Relaxed structures from a DFT study of these cases:
- the reaction [C2H3O2]* + Mo(CO)6 → [C2H3O2]Mo(CO)5* + CO at a full inhibitor layer of acetic acid (bound by AcOH + OH* → C2H3O2* + H2O; 5.4 per nm²) on amorphous Al2O3 with 7.2 OH per nm²
- the reaction Mo(CO)6 → Mo(CO)5* + CO at a full inhibitor layer of acetic acid (bound by AcOH + OH* → C2H3O2* + H2O; 5.4 per nm²) on amorphous Al2O3 with 7.2 OH per nm²
- Mo(CO)6 adsorbed on a full inhibitor layer of acetic acid (bound by AcOH + OH* → C2H3O2* + H2O; 5.4 per nm²) on amorphous Al2O3 with 7.2 OH per nm²
- the reaction [C2H3O2]* + Mo(CO)6 → [C2H3O2]Mo(CO)5* + CO at a full inhibitor layer of acetic acid (bound by AcOH + OH* → C2H3O2* + H2O; 5.4 per nm²), less one molecule per cell, on amorphous Al2O3 with 7.2 OH per nm²
- Mo(CO)6 adsorbed on a full inhibitor layer of acetic acid (bound by AcOH + OH* → C2H3O2* + H2O; 5.4 per nm²), less one molecule per cell, on amorphous Al2O3 with 7.2 OH per nm²

They can include metastable forms and reference structures, such as a clean host or a free molecule. Learned potentials proposed many of the starting structures, and made any amorphous part.

A slab (Al36C18H26MoO73), relaxed in r2SCAN+rVV10 with the first 52 atoms held:
154
Lattice="10.3634 0 0 -0.0736 10.699 0 0 0 32.5" pbc="T T F"
H 0.559 4.656 6
H 9.607 0.713 6.199
H 5.632 10.403 6.731
O 0.467 5.129 6.829
O 9.748 10.666 6.761
H 9.216 6.821 7.071
O 5.081 10.394 7.52
H 5.85 3.325 7.611
H 1.074 0.032 7.696
O 8.667 6.339 7.703
O 9.895 2.857 7.856
O 7.309 9.059 7.923
O 7.394 1.112 8.008
O 5.21 2.731 8.013
O 2.407 3.369 8.13
Al 9.449 4.684 8.081
Al 1.776 5.05 8.104
O 2.843 6.349 8.106
Al 8.641 10.293 8.097
O 1.708 0.529 8.281
Al 1.059 2.227 8.485
Al 5.694 1.061 8.626
O 7.882 4.029 8.639
O 9.609 8.793 8.656
Al 8.473 2.212 8.85
Al 5.698 9.097 8.78
Al 8.071 7.672 8.858
O 3.776 9.044 9.201
Al 3.864 3.176 9.336
O 0.419 4.942 9.326
O 9.387 0.712 9.424
Al 3.141 7.388 9.432
O 4.031 1.361 9.509
O 6.329 7.542 9.528
Al 2.936 10.63 9.5
O 5.972 10.427 9.972
Al 6.879 4.149 10.114
O 0.801 2.328 10.245
O 5.134 4.168 10.174
Al 10.305 8.272 10.16
O 1.593 7.613 10.329
O 9.011 7.104 10.36
O 7.605 2.534 10.503
O 2.728 4.054 10.619
Al 0.226 0.58 10.739
O 4.096 6.629 10.674
Al 0.954 4.024 10.781
O 1.936 10.629 10.955
O 7.274 5.504 11.122
Al 5.875 6.843 11.183
O 9.971 9.604 11.252
Al 4.009 4.947 11.604
Al 5.897 10.147 11.622
Al 8.891 5.904 11.67
O 10.038 4.525 11.906
Al 8.075 1.894 12.084
Al 2.004 7.324 12.114
O 6.413 8.499 12.118
O 9.74 1.279 12.239
O 6.905 0.644 12.521
O 2.441 5.671 12.558
O 5.283 5.943 12.629
O 4.459 10.624 12.557
Al 2.581 10.471 12.683
O 0.344 7.507 12.763
O 4.427 3.641 12.892
Al 10.076 9.151 12.929
O 2.902 8.61 13.019
O 7.709 3.245 13.155
O 2.356 1.478 13.33
O 8.595 5.934 13.413
O 0.893 10.251 13.555
Al 0.454 1.27 13.723
Al 6.061 3.552 13.705
Al 9.484 4.313 13.782
Al 6.949 8.612 13.849
Al 5.644 0.478 13.917
O 8.724 8.591 13.939
Al 3.556 2.533 14.061
O 0.156 2.92 14.233
Al 2.136 5.391 14.286
Al 5.104 6.174 14.342
Al 9.694 6.962 14.43
O 5.319 2.08 14.482
O 0.436 5.534 14.6
O 5.494 7.884 14.577
Al 3.673 8.351 14.645
O 6.801 10.174 14.746
O 3.425 6.513 14.835
O 6.121 4.864 14.94
O 2.731 3.843 14.965
O 4.151 10.249 15.032
O 9.557 0.907 15.269
O 8.707 4.006 15.503
O 0.442 8.034 15.502
H 2.102 3.522 15.673
O 8.408 6.702 15.85
Al 8.126 10.652 15.813
O 3.312 1.353 15.949
Al 9.776 2.631 15.904
Al 7.53 5.159 16.013
O 2.499 8.648 16.014
C 3.848 0.261 16.099
C 1.342 8.236 16.339
H 8.225 7.516 16.357
O 0.989 2.925 16.73
O 7.263 1.043 16.93
O 8.296 9.215 16.89
O 5.613 6.587 17.129
H 4.397 9.389 17.438
C 4.179 10.453 17.441
O 8.876 2.427 17.573
H 5.171 0.298 17.684
O 6.912 4.88 17.677
C 7.781 1.857 17.774
C 1.101 8.03 17.799
H 1.177 0.638 17.942
C 1.599 2.736 17.888
C 5.889 5.673 17.909
H 0.127 7.584 17.97
H 3.503 0.006 18.186
O 9.997 5.117 18.218
H 1.886 7.38 18.191
C 8.482 9.331 18.2
O 2.414 3.536 18.309
H 1.168 8.985 18.324
C 1.232 1.484 18.629
H 8.284 7.21 18.568
O 8.984 10.315 18.707
H 5.978 2.309 18.798
H 4.286 4.68 18.839
H 0.231 1.582 19.049
C 7.025 2.112 19.032
H 6.893 8.18 19
C 7.987 8.164 19.007
C 5.079 5.378 19.127
C 10.15 5.024 19.343
H 1.943 1.295 19.431
H 4.605 6.287 19.493
H 7.081 1.21 19.646
H 7.449 2.955 19.568
H 5.677 4.915 19.909
H 8.346 8.243 20.029
O 1.014 8.036 21.182
O 3.039 3.983 21.312
C 1.961 4.35 21.283
C 0.651 6.955 21.263
Mo 0.002 5.013 21.392
C 9.731 3.061 21.517
O 9.379 1.978 21.599
C 8.437 5.658 21.577
O 7.359 6.02 21.704
C 0.187 5.086 23.433
O 0.282 5.145 24.57

A slab (Al36C18H26MoO73), relaxed in r2SCAN+rVV10 with the first 52 atoms held:
154
Lattice="10.3634 0 0 -0.0736 10.699 0 0 0 32.5" pbc="T T F"
H 0.559 4.656 6
H 9.607 0.713 6.199
H 5.632 10.403 6.731
O 0.467 5.129 6.829
O 9.748 10.666 6.761
H 9.216 6.821 7.071
O 5.081 10.394 7.52
H 5.85 3.325 7.611
H 1.074 0.032 7.696
O 8.667 6.339 7.703
O 9.895 2.857 7.856
O 7.309 9.059 7.923
O 7.394 1.112 8.008
O 5.21 2.731 8.013
O 2.407 3.369 8.13
Al 9.449 4.684 8.081
Al 1.776 5.05 8.104
O 2.843 6.349 8.106
Al 8.641 10.293 8.097
O 1.708 0.529 8.281
Al 1.059 2.227 8.485
Al 5.694 1.061 8.626
O 7.882 4.029 8.639
O 9.609 8.793 8.656
Al 8.473 2.212 8.85
Al 5.698 9.097 8.78
Al 8.071 7.672 8.858
O 3.776 9.044 9.201
Al 3.864 3.176 9.336
O 0.419 4.942 9.326
O 9.387 0.712 9.424
Al 3.141 7.388 9.432
O 4.031 1.361 9.509
O 6.329 7.542 9.528
Al 2.936 10.63 9.5
O 5.972 10.427 9.972
Al 6.879 4.149 10.114
O 0.801 2.328 10.245
O 5.134 4.168 10.174
Al 10.305 8.272 10.16
O 1.593 7.613 10.329
O 9.011 7.104 10.36
O 7.605 2.534 10.503
O 2.728 4.054 10.619
Al 0.226 0.58 10.739
O 4.096 6.629 10.674
Al 0.954 4.024 10.781
O 1.936 10.629 10.955
O 7.274 5.504 11.122
Al 5.875 6.843 11.183
O 9.971 9.604 11.252
Al 4.009 4.947 11.604
Al 5.898 10.147 11.622
Al 8.89 5.904 11.669
O 10.038 4.526 11.905
Al 8.075 1.894 12.084
Al 2.005 7.324 12.115
O 6.414 8.499 12.118
O 9.741 1.278 12.239
O 6.905 0.644 12.521
O 2.441 5.671 12.558
O 5.283 5.943 12.629
O 4.459 10.624 12.557
Al 2.582 10.471 12.682
O 0.346 7.509 12.766
O 4.427 3.641 12.892
Al 10.076 9.152 12.929
O 2.903 8.61 13.018
O 7.709 3.245 13.155
O 2.357 1.478 13.331
O 8.596 5.936 13.412
O 0.894 10.252 13.555
Al 0.455 1.271 13.722
Al 6.062 3.551 13.705
Al 9.485 4.316 13.781
Al 6.95 8.611 13.849
Al 5.643 0.477 13.918
O 8.725 8.594 13.94
Al 3.557 2.534 14.06
O 0.157 2.922 14.23
Al 2.136 5.391 14.287
Al 5.104 6.174 14.341
Al 9.694 6.963 14.431
O 5.319 2.08 14.482
O 0.436 5.535 14.601
O 5.494 7.884 14.576
Al 3.674 8.351 14.644
O 6.801 10.173 14.746
O 3.425 6.512 14.836
O 6.12 4.863 14.939
O 2.732 3.842 14.966
O 4.152 10.247 15.034
O 9.56 0.908 15.267
O 8.708 4.008 15.501
O 0.434 8.033 15.513
H 2.103 3.52 15.673
O 8.403 6.706 15.845
Al 8.129 10.651 15.808
Al 9.775 2.632 15.901
O 3.316 1.352 15.956
Al 7.529 5.161 16.011
O 2.496 8.647 16.009
C 3.855 0.26 16.103
C 1.339 8.242 16.343
H 8.227 7.518 16.357
O 0.988 2.919 16.728
O 7.266 1.049 16.917
O 8.298 9.221 16.891
O 5.612 6.581 17.123
C 4.206 10.454 17.439
H 4.321 9.374 17.46
H 5.262 0.209 17.607
O 8.875 2.431 17.572
O 6.911 4.875 17.674
C 7.779 1.862 17.767
C 1.107 8.047 17.806
H 1.244 0.613 17.897
C 1.588 2.721 17.89
C 5.883 5.662 17.9
H 0.114 7.657 17.995
H 3.604 0.103 18.216
O 10.012 5.151 18.157
H 1.86 7.348 18.181
C 8.458 9.335 18.205
O 2.382 3.528 18.337
H 1.244 8.992 18.334
C 1.238 1.447 18.601
H 8.277 7.214 18.568
O 8.944 10.32 18.726
H 5.964 2.282 18.783
H 4.232 4.713 18.787
H 0.22 1.501 18.984
C 7.015 2.112 19.02
H 6.86 8.163 18.953
C 7.952 8.163 18.997
C 5.058 5.359 19.105
C 10.159 5.049 19.283
H 1.927 1.272 19.425
H 7.42 2.968 19.549
H 4.626 6.275 19.506
H 7.092 1.217 19.642
H 5.627 4.838 19.87
H 8.277 8.247 20.03
C 0.6 6.968 21.239
O 0.938 8.058 21.178
O 3.059 4.07 21.319
C 1.971 4.402 21.265
Mo -0.006 5.012 21.333
C 9.778 3.039 21.411
O 9.453 1.947 21.476
C 8.411 5.604 21.51
O 7.324 5.941 21.631
C 0.134 5.063 23.377
O 0.206 5.103 24.515

A slab (Al36C18H26MoO73), relaxed in r2SCAN+rVV10 with the first 52 atoms held:
154
Lattice="10.3634 0 0 -0.0736 10.699 0 0 0 32.5" pbc="T T F"
H 0.559 4.656 6
H 9.607 0.713 6.199
H 5.632 10.403 6.731
O 0.467 5.129 6.829
O 9.748 10.666 6.761
H 9.216 6.821 7.071
O 5.081 10.394 7.52
H 5.85 3.325 7.611
H 1.074 0.032 7.696
O 8.667 6.339 7.703
O 9.895 2.857 7.856
O 7.309 9.059 7.923
O 7.394 1.112 8.008
O 5.21 2.731 8.013
O 2.407 3.369 8.13
Al 9.449 4.684 8.081
Al 1.776 5.05 8.104
O 2.843 6.349 8.106
Al 8.641 10.293 8.097
O 1.708 0.529 8.281
Al 1.059 2.227 8.485
Al 5.694 1.061 8.626
O 7.882 4.029 8.639
O 9.609 8.793 8.656
Al 8.473 2.212 8.85
Al 5.698 9.097 8.78
Al 8.071 7.672 8.858
O 3.776 9.044 9.201
Al 3.864 3.176 9.336
O 0.419 4.942 9.326
O 9.387 0.712 9.424
Al 3.141 7.388 9.432
O 4.031 1.361 9.509
O 6.329 7.542 9.528
Al 2.936 10.63 9.5
O 5.972 10.427 9.972
Al 6.879 4.149 10.114
O 0.801 2.328 10.245
O 5.134 4.168 10.174
Al 10.305 8.272 10.16
O 1.593 7.613 10.329
O 9.011 7.104 10.36
O 7.605 2.534 10.503
O 2.728 4.054 10.619
Al 0.226 0.58 10.739
O 4.096 6.629 10.674
Al 0.954 4.024 10.781
O 1.936 10.629 10.955
O 7.274 5.504 11.122
Al 5.875 6.843 11.183
O 9.971 9.604 11.252
Al 4.009 4.947 11.604
Al 5.895 10.147 11.622
Al 8.89 5.905 11.67
O 10.038 4.526 11.906
Al 8.071 1.891 12.085
Al 2.004 7.32 12.113
O 6.411 8.499 12.118
O 9.738 1.277 12.24
O 6.899 0.643 12.525
O 2.441 5.667 12.56
O 5.282 5.944 12.63
O 4.455 10.621 12.556
Al 2.58 10.466 12.684
O 0.342 7.503 12.76
O 4.433 3.639 12.881
Al 10.075 9.148 12.928
O 2.901 8.604 13.018
O 7.705 3.239 13.158
O 2.358 1.473 13.335
O 8.596 5.932 13.414
O 0.892 10.248 13.555
Al 0.451 1.267 13.724
Al 6.061 3.545 13.707
Al 9.492 4.316 13.782
Al 6.95 8.613 13.849
Al 5.632 0.471 13.925
O 8.724 8.591 13.939
Al 3.557 2.541 14.036
O 0.16 2.92 14.229
Al 2.139 5.39 14.29
Al 5.108 6.172 14.343
Al 9.693 6.962 14.431
O 5.303 2.076 14.485
O 0.437 5.533 14.602
O 5.498 7.881 14.578
Al 3.675 8.348 14.643
O 6.799 10.175 14.75
O 3.428 6.509 14.836
O 6.121 4.858 14.94
O 2.734 3.836 14.96
O 4.152 10.234 15.03
O 9.561 0.906 15.266
O 8.711 4.005 15.502
O 0.438 8.037 15.494
H 2.104 3.509 15.665
O 8.407 6.703 15.849
Al 8.128 10.653 15.811
Al 9.781 2.631 15.901
O 3.31 1.309 16.004
Al 7.531 5.157 16.01
O 2.497 8.641 16.011
C 3.86 0.224 16.122
C 1.336 8.242 16.335
H 8.226 7.515 16.36
O 0.997 2.922 16.722
O 7.272 1.05 16.928
O 8.299 9.22 16.892
O 5.607 6.578 17.124
H 4.458 9.322 17.404
C 4.228 10.384 17.441
O 8.891 2.425 17.573
H 5.218 0.232 17.682
O 6.911 4.875 17.673
C 7.793 1.86 17.774
C 1.081 8.06 17.795
H 1.235 0.634 17.908
C 1.596 2.741 17.887
C 5.884 5.661 17.901
H 0.129 7.568 17.959
O 9.993 5.136 18.181
H 1.894 7.47 18.223
C 8.472 9.335 18.204
H 3.489 10.601 18.209
O 2.375 3.566 18.331
H 1.078 9.033 18.291
C 1.263 1.47 18.609
H 8.289 7.218 18.584
O 8.974 10.317 18.716
H 5.985 2.256 18.815
H 4.283 4.648 18.814
H 0.26 1.537 19.031
C 7.043 2.112 19.036
H 6.869 8.169 18.954
C 7.961 8.171 19.003
C 5.066 5.354 19.11
C 10.169 5.023 19.302
H 1.98 1.29 19.408
H 7.44 2.983 19.547
H 4.577 6.257 19.474
H 7.152 1.227 19.668
H 5.661 4.897 19.897
H 8.282 8.264 20.038
C 0.664 6.926 21.231
O 1.018 8.01 21.151
O 3.075 3.977 21.321
C 1.994 4.331 21.266
Mo 0.031 4.98 21.347
C 9.782 3.02 21.444
O 9.439 1.933 21.512
C 8.458 5.601 21.529
O 7.377 5.956 21.652
C 0.202 5.045 23.387
O 0.288 5.098 24.525

A slab (Al36C12H26O67), relaxed in r2SCAN+rVV10 with the first 52 atoms held:
141
Lattice="10.3634 0 0 -0.0736 10.699 0 0 0 27.5" pbc="T T F"
H 0.559 4.656 6
H 9.607 0.713 6.199
H 5.632 10.403 6.731
O 0.467 5.129 6.829
O 9.748 10.666 6.761
H 9.216 6.821 7.071
O 5.081 10.394 7.52
H 5.85 3.325 7.611
H 1.074 0.032 7.696
O 8.667 6.339 7.703
O 9.895 2.857 7.856
O 7.309 9.059 7.923
O 7.394 1.112 8.008
O 5.21 2.731 8.013
O 2.407 3.369 8.13
Al 9.449 4.684 8.081
Al 1.776 5.05 8.104
O 2.843 6.349 8.106
Al 8.641 10.293 8.097
O 1.708 0.529 8.281
Al 1.059 2.227 8.485
Al 5.694 1.061 8.626
O 7.882 4.029 8.639
O 9.609 8.793 8.656
Al 8.473 2.212 8.85
Al 5.698 9.097 8.78
Al 8.071 7.672 8.858
O 3.776 9.044 9.201
Al 3.864 3.176 9.336
O 0.419 4.942 9.326
O 9.387 0.712 9.424
Al 3.141 7.388 9.432
O 4.031 1.361 9.509
O 6.329 7.542 9.528
Al 2.936 10.63 9.5
O 5.972 10.427 9.972
Al 6.879 4.149 10.114
O 0.801 2.328 10.245
O 5.134 4.168 10.174
Al 10.305 8.272 10.16
O 1.593 7.613 10.329
O 9.011 7.104 10.36
O 7.605 2.534 10.503
O 2.728 4.054 10.619
Al 0.226 0.58 10.739
O 4.096 6.629 10.674
Al 0.954 4.024 10.781
O 1.936 10.629 10.955
O 7.274 5.504 11.122
Al 5.875 6.843 11.183
O 9.971 9.604 11.252
Al 4.009 4.947 11.604
Al 5.892 10.151 11.625
Al 8.89 5.904 11.668
O 10.038 4.525 11.906
Al 8.074 1.895 12.084
Al 2.004 7.331 12.117
O 6.403 8.5 12.12
O 9.738 1.284 12.236
O 6.905 0.644 12.523
O 2.442 5.676 12.549
O 5.286 5.941 12.627
O 4.46 10.623 12.576
Al 2.576 10.476 12.684
O 0.341 7.507 12.759
O 4.427 3.641 12.895
Al 10.075 9.151 12.932
O 2.897 8.614 13.04
O 7.71 3.248 13.156
O 2.355 1.485 13.319
O 8.592 5.932 13.411
O 0.889 10.261 13.545
Al 0.452 1.277 13.718
Al 6.061 3.557 13.704
Al 9.48 4.312 13.78
Al 6.943 8.616 13.848
Al 5.652 0.483 13.926
O 8.715 8.587 13.934
Al 3.556 2.528 14.071
O 0.16 2.926 14.234
Al 2.136 5.385 14.27
Al 5.099 6.176 14.334
Al 9.688 6.959 14.426
O 5.33 2.085 14.486
O 0.438 5.537 14.597
O 5.492 7.884 14.587
Al 3.672 8.358 14.67
O 3.423 6.509 14.83
O 6.803 10.175 14.754
O 6.114 4.869 14.943
O 2.729 3.847 14.953
O 4.143 10.254 15.071
O 9.558 0.921 15.264
O 0.454 8.066 15.443
O 8.705 4.01 15.504
H 2.096 3.543 15.665
Al 8.148 10.637 15.81
O 3.297 1.398 15.901
Al 9.779 2.642 15.907
O 8.432 6.683 15.866
Al 7.519 5.156 16.017
C 3.792 0.291 16.096
O 2.497 8.592 16.056
H 8.226 7.51 16.346
C 1.388 8 16.271
O 0.97 3.032 16.742
O 8.351 9.182 16.851
O 7.302 0.973 16.989
O 5.717 6.581 17.167
C 1.25 7.227 17.539
H 4.318 9.468 17.501
C 3.994 10.504 17.48
O 8.888 2.42 17.57
H 2.039 6.469 17.576
H 0.28 6.742 17.597
O 6.952 4.827 17.695
C 7.827 1.806 17.81
H 4.87 0.442 17.863
C 1.579 3.045 17.916
C 5.978 5.667 17.954
C 8.714 9.279 18.123
H 3.117 10.652 18.107
O 2.436 3.874 18.166
H 0.88 1.059 18.415
H 1.4 7.897 18.39
H 8.562 7.167 18.527
O 9.309 10.244 18.564
C 1.176 1.985 18.903
H 6.087 2.351 18.878
H 4.396 4.729 18.978
H 7.19 8.125 19.034
C 8.281 8.12 18.977
C 7.107 2.032 19.096
C 5.204 5.432 19.21
H 0.3 2.334 19.452
H 4.747 6.359 19.549
H 7.061 1.085 19.638
H 1.986 1.824 19.612
H 7.608 2.789 19.69
H 5.833 4.998 19.986
H 8.708 8.206 19.972

A slab (Al36C18H26MoO73), relaxed in r2SCAN+rVV10 with the first 52 atoms held:
154
Lattice="10.3634 0 0 -0.0736 10.699 0 0 0 32.5" pbc="T T F"
H 0.559 4.656 6
H 9.607 0.713 6.199
H 5.632 10.403 6.731
O 0.467 5.129 6.829
O 9.748 10.666 6.761
H 9.216 6.821 7.071
O 5.081 10.394 7.52
H 5.85 3.325 7.611
H 1.074 0.032 7.696
O 8.667 6.339 7.703
O 9.895 2.857 7.856
O 7.309 9.059 7.923
O 7.394 1.112 8.008
O 5.21 2.731 8.013
O 2.407 3.369 8.13
Al 9.449 4.684 8.081
Al 1.776 5.05 8.104
O 2.843 6.349 8.106
Al 8.641 10.293 8.097
O 1.708 0.529 8.281
Al 1.059 2.227 8.485
Al 5.694 1.061 8.626
O 7.882 4.029 8.639
O 9.609 8.793 8.656
Al 8.473 2.212 8.85
Al 5.698 9.097 8.78
Al 8.071 7.672 8.858
O 3.776 9.044 9.201
Al 3.864 3.176 9.336
O 0.419 4.942 9.326
O 9.387 0.712 9.424
Al 3.141 7.388 9.432
O 4.031 1.361 9.509
O 6.329 7.542 9.528
Al 2.936 10.63 9.5
O 5.972 10.427 9.972
Al 6.879 4.149 10.114
O 0.801 2.328 10.245
O 5.134 4.168 10.174
Al 10.305 8.272 10.16
O 1.593 7.613 10.329
O 9.011 7.104 10.36
O 7.605 2.534 10.503
O 2.728 4.054 10.619
Al 0.226 0.58 10.739
O 4.096 6.629 10.674
Al 0.954 4.024 10.781
O 1.936 10.629 10.955
O 7.274 5.504 11.122
Al 5.875 6.843 11.183
O 9.971 9.604 11.252
Al 4.009 4.947 11.604
Al 5.896 10.157 11.622
Al 8.893 5.904 11.683
O 10.03 4.531 11.911
Al 8.085 1.9 12.083
Al 2.021 7.318 12.111
O 6.382 8.492 12.104
O 9.746 1.287 12.23
O 6.917 0.641 12.527
O 2.432 5.662 12.56
O 5.286 5.942 12.62
O 4.462 10.621 12.57
O 0.357 7.502 12.746
Al 2.582 10.478 12.684
O 4.431 3.656 12.928
Al 10.106 9.156 12.915
O 2.916 8.599 13.041
O 7.733 3.252 13.165
O 2.351 1.501 13.305
O 8.582 5.977 13.44
O 0.908 10.268 13.544
Al 0.454 1.298 13.71
Al 6.083 3.542 13.734
Al 6.952 8.551 13.802
Al 5.659 0.453 13.928
Al 9.376 4.317 13.859
O 8.733 8.598 13.875
Al 3.565 2.516 14.076
O 0.111 2.938 14.261
Al 2.108 5.37 14.284
Al 5.128 6.102 14.335
Al 9.745 6.98 14.402
O 5.344 2.058 14.472
O 0.403 5.511 14.627
O 5.527 7.816 14.618
Al 3.693 8.302 14.658
O 6.804 10.1 14.723
O 3.443 6.456 14.828
O 2.691 3.816 14.983
O 6.161 4.836 14.958
O 4.178 10.239 15.07
O 9.561 0.895 15.197
O 0.654 7.987 15.347
H 2.039 3.473 15.641
O 8.604 3.962 15.594
Al 8.226 10.518 15.682
O 3.303 1.385 15.861
Al 9.709 2.6 15.907
O 8.446 6.952 15.947
C 3.825 0.292 16.08
O 2.624 8.551 16.12
C 1.449 8.086 16.307
Al 7.23 4.634 16.515
O 8.82 9.063 16.52
C 8.151 7.975 16.631
O 0.857 2.91 16.847
H 6.079 7.818 16.968
O 7.438 0.569 17.072
O 6.123 3.254 17.23
O 5.534 5.342 17.372
H 3.43 3.156 17.52
C 6.992 7.961 17.548
H 4.458 9.56 17.531
C 4.046 10.561 17.476
O 8.899 2.153 17.587
C 5.266 4.13 17.612
H 0.598 6.69 17.656
C 1.073 7.674 17.685
H 4.846 0.586 17.858
C 8.005 1.343 17.918
H 8.999 4.932 18.048
C 0.858 3.35 18.099
O 8.04 5.075 18.074
H 0.345 8.379 18.091
H 6.939 8.884 18.118
H 3.148 10.627 18.089
H 7.077 7.092 18.196
C 4.006 3.71 18.263
H 1.946 7.645 18.333
O 0.482 4.472 18.398
H 3.442 4.564 18.626
H 2.009 1.638 18.691
C 1.322 2.359 19.125
H 4.215 3.024 19.082
C 7.62 1.195 19.344
H 6.536 1.213 19.444
H 0.435 1.819 19.468
H 7.963 0.214 19.688
H 8.067 1.974 19.954
H 1.758 2.861 19.986
O 4.889 7.137 20.037
C 5.863 6.526 20.063
C 8.676 7.164 20.238
Mo 7.57 5.448 20.331
O 9.21 8.181 20.279
C 6.35 3.872 20.734
C 9.175 4.321 20.925
C 2.139 5.582 20.866
O 1.508 6.497 21.048
O 5.639 3.061 21.135
O 9.985 3.689 21.434
C 7.35 5.858 22.231
O 7.234 6.111 23.351

A slab (Al36C17H26MoO72), relaxed in r2SCAN+rVV10 with the first 52 atoms held:
152
Lattice="10.3634 0 0 -0.0736 10.699 0 0 0 32.5" pbc="T T F"
H 0.559 4.656 6
H 9.607 0.713 6.199
H 5.632 10.403 6.731
O 0.467 5.129 6.829
O 9.748 10.666 6.761
H 9.216 6.821 7.071
O 5.081 10.394 7.52
H 5.85 3.325 7.611
H 1.074 0.032 7.696
O 8.667 6.339 7.703
O 9.895 2.857 7.856
O 7.309 9.059 7.923
O 7.394 1.112 8.008
O 5.21 2.731 8.013
O 2.407 3.369 8.13
Al 9.449 4.684 8.081
Al 1.776 5.05 8.104
O 2.843 6.349 8.106
Al 8.641 10.293 8.097
O 1.708 0.529 8.281
Al 1.059 2.227 8.485
Al 5.694 1.061 8.626
O 7.882 4.029 8.639
O 9.609 8.793 8.656
Al 8.473 2.212 8.85
Al 5.698 9.097 8.78
Al 8.071 7.672 8.858
O 3.776 9.044 9.201
Al 3.864 3.176 9.336
O 0.419 4.942 9.326
O 9.387 0.712 9.424
Al 3.141 7.388 9.432
O 4.031 1.361 9.509
O 6.329 7.542 9.528
Al 2.936 10.63 9.5
O 5.972 10.427 9.972
Al 6.879 4.149 10.114
O 0.801 2.328 10.245
O 5.134 4.168 10.174
Al 10.305 8.272 10.16
O 1.593 7.613 10.329
O 9.011 7.104 10.36
O 7.605 2.534 10.503
O 2.728 4.054 10.619
Al 0.226 0.58 10.739
O 4.096 6.629 10.674
Al 0.954 4.024 10.781
O 1.936 10.629 10.955
O 7.274 5.504 11.122
Al 5.875 6.843 11.183
O 9.971 9.604 11.252
Al 4.009 4.947 11.604
Al 5.896 10.157 11.622
Al 8.893 5.905 11.683
O 10.029 4.532 11.91
Al 8.085 1.899 12.082
Al 2.021 7.318 12.111
O 6.382 8.491 12.104
O 9.747 1.286 12.229
O 6.917 0.641 12.527
O 2.432 5.662 12.56
O 5.286 5.943 12.62
O 4.463 10.619 12.571
O 0.355 7.502 12.744
Al 2.583 10.477 12.685
O 4.432 3.655 12.929
Al 10.104 9.156 12.914
O 2.915 8.598 13.044
O 7.734 3.253 13.161
O 2.353 1.499 13.309
O 8.58 5.978 13.44
O 0.907 10.267 13.544
Al 0.454 1.297 13.709
Al 6.085 3.542 13.732
Al 6.951 8.549 13.801
Al 5.659 0.453 13.928
Al 9.376 4.316 13.855
O 8.732 8.598 13.876
Al 3.568 2.516 14.079
O 0.11 2.936 14.256
Al 2.108 5.369 14.284
Al 5.13 6.101 14.337
Al 9.746 6.979 14.4
O 5.348 2.058 14.471
O 0.402 5.509 14.624
O 5.527 7.815 14.621
Al 3.692 8.3 14.662
O 6.801 10.098 14.722
O 3.444 6.454 14.828
O 2.689 3.816 14.982
O 6.164 4.834 14.955
O 4.173 10.243 15.073
O 9.559 0.893 15.193
O 0.662 7.983 15.34
H 2.035 3.467 15.635
O 8.604 3.96 15.59
Al 8.223 10.519 15.678
O 3.314 1.397 15.864
Al 9.707 2.597 15.901
O 8.451 6.955 15.953
C 3.825 0.298 16.083
O 2.627 8.545 16.128
C 1.446 8.093 16.309
Al 7.237 4.642 16.514
O 8.829 9.067 16.516
C 8.16 7.979 16.636
O 0.861 2.889 16.836
H 6.094 7.84 16.977
O 7.431 0.573 17.066
O 6.104 3.288 17.245
O 5.559 5.389 17.357
H 3.418 3.24 17.545
H 4.509 9.594 17.534
C 4.024 10.562 17.483
O 8.898 2.151 17.584
C 5.268 4.187 17.617
C 7.008 7.968 17.56
H 0.496 6.775 17.673
C 1.044 7.719 17.691
H 4.742 0.632 17.917
C 8.005 1.34 17.915
H 9.017 4.917 18.038
C 0.868 3.343 18.083
O 8.059 5.068 18.071
H 0.374 8.484 18.086
H 6.963 8.886 18.139
H 3.096 10.537 18.052
H 7.081 7.093 18.199
C 3.999 3.804 18.275
H 1.913 7.633 18.34
O 0.487 4.465 18.373
H 3.444 4.678 18.608
H 2.078 1.678 18.685
C 1.347 2.36 19.111
H 4.199 3.138 19.113
C 7.631 1.183 19.343
H 0.477 1.773 19.418
H 6.548 1.195 19.451
H 7.981 0.202 19.679
H 8.079 1.96 19.954
H 1.735 2.864 19.991
C 5.903 6.507 20.084
O 4.922 7.106 20.074
C 8.723 7.153 20.241
Mo 7.616 5.437 20.332
O 9.271 8.163 20.283
C 6.395 3.865 20.729
C 9.238 4.323 20.917
O 5.672 3.057 21.119
O 10.062 3.709 21.422
C 7.4 5.83 22.237
O 7.283 6.07 23.359
